Relaxed crystal structures

LuHBr (R-3m), relaxed in r2SCAN+rVV10:
{"group": "R-3m", "cell": {"a": 3.684, "c": 28.407}, "sites": [["Lu", "6c", 0, 0, 0.1214], ["H", "6c", 0, 0, 0.1958], ["Br", "6c", 0, 0, 0.3899]]}

LuH2 (Fm-3m), relaxed in r2SCAN+rVV10:
{"group": "Fm-3m", "cell": {"a": 4.976}, "sites": [["Lu", "4a", 0, 0, 0], ["H", "8c", 0.25, 0.25, 0.25]]}

LuHBr (P4/nmm), relaxed in r2SCAN+rVV10:
{"group": "P4/nmm", "origin": 2, "cell": {"a": 3.445, "c": 8.95}, "sites": [["Lu", "2c", 0.25, 0.25, 0.1426], ["H", "2a", 0.75, 0.25, 0], ["Br", "2c", 0.25, 0.25, 0.6638]]}

HfOBr (P4/nmm), relaxed in r2SCAN+rVV10:
{"group": "P4/nmm", "origin": 2, "cell": {"a": 3.671, "c": 8.139}, "sites": [["Hf", "2c", 0.25, 0.25, 0.1355], ["O", "2a", 0.75, 0.25, 0], ["Br", "2c", 0.25, 0.25, 0.6816]]}

HfOBr (P4/nmm), no spin, relaxed in r2SCAN+rVV10:
{"group": "P4/nmm", "origin": 2, "cell": {"a": 3.641, "c": 8.155}, "sites": [["Hf", "2c", 0.25, 0.25, 0.1342], ["O", "2a", 0.75, 0.25, 0], ["Br", "2c", 0.25, 0.25, 0.6791]]}

Lu3H4Br2 (P-3m1), relaxed in r2SCAN+rVV10:
{"group": "P-3m1", "cell": {"a": 3.62, "c": 12.449}, "sites": [["Lu", "1a", 0, 0, 0], ["Lu", "2d", "1/3", "2/3", 0.2203], ["H", "2c", 0, 0, 0.176], ["H", "2d", "1/3", "2/3", 0.0543], ["Br", "2d", "1/3", "2/3", 0.63]]}

Lu2H3Br2 (R-3m), relaxed in r2SCAN+rVV10:
{"group": "R-3m", "cell": {"a": 3.609, "c": 29.211}, "sites": [["Lu", "6c", 0, 0, 0.118], ["H", "6c", 0, 0, 0.197], ["H", "3b", 0, 0, 0.5], ["Br", "6c", 0, 0, 0.3883]]}

LuBr (R-3m), relaxed in r2SCAN+rVV10:
{"group": "R-3m", "cell": {"a": 3.686, "c": 28.83}, "sites": [["Lu", "6c", 0, 0, 0.121], ["Br", "6c", 0, 0, 0.3891]]}

Lu2H5 (R-3m), relaxed in r2SCAN+rVV10:
{"group": "R-3m", "cell": {"a": 3.516, "c": 17.135}, "sites": [["Lu", "6c", 0, 0, 0.2513], ["H", "6c", 0, 0, 0.1283], ["H", "6c", 0, 0, 0.3818], ["H", "3a", 0, 0, 0]]}

LuBr2 (P63/mmc), relaxed in PBE:
{"group": "P6_3/mmc", "cell": {"a": 3.769, "c": 15.772}, "sites": [["Lu", "2c", "1/3", "2/3", 0.25], ["Br", "4f", "1/3", "2/3", 0.6327]]}

Lu2HBr2 (R-3m), relaxed in r2SCAN+rVV10:
{"group": "R-3m", "cell": {"a": 3.652, "c": 28.725}, "sites": [["Lu", "6c", 0, 0, 0.122], ["H", "3b", 0, 0, 0.5], ["Br", "6c", 0, 0, 0.3897]]}

Lu3Br8 (P-3m1), relaxed in r2SCAN+rVV10:
{"group": "P-3m1", "cell": {"a": 7.828, "c": 6.314}, "sites": [["Lu", "3e", 0.5, 0, 0], ["Br", "2d", "1/3", "2/3", 0.7371], ["Br", "6i", 0.1683, 0.3366, 0.2473]]}

Lu3H2Br4 (P-3m1), relaxed in r2SCAN+rVV10:
{"group": "P-3m1", "cell": {"a": 3.703, "c": 16.209}, "sites": [["Lu", "1a", 0, 0, 0], ["Lu", "2d", "1/3", "2/3", 0.4213], ["H", "2d", "1/3", "2/3", 0.5512], ["Br", "2d", "1/3", "2/3", 0.11], ["Br", "2c", 0, 0, 0.3079]]}
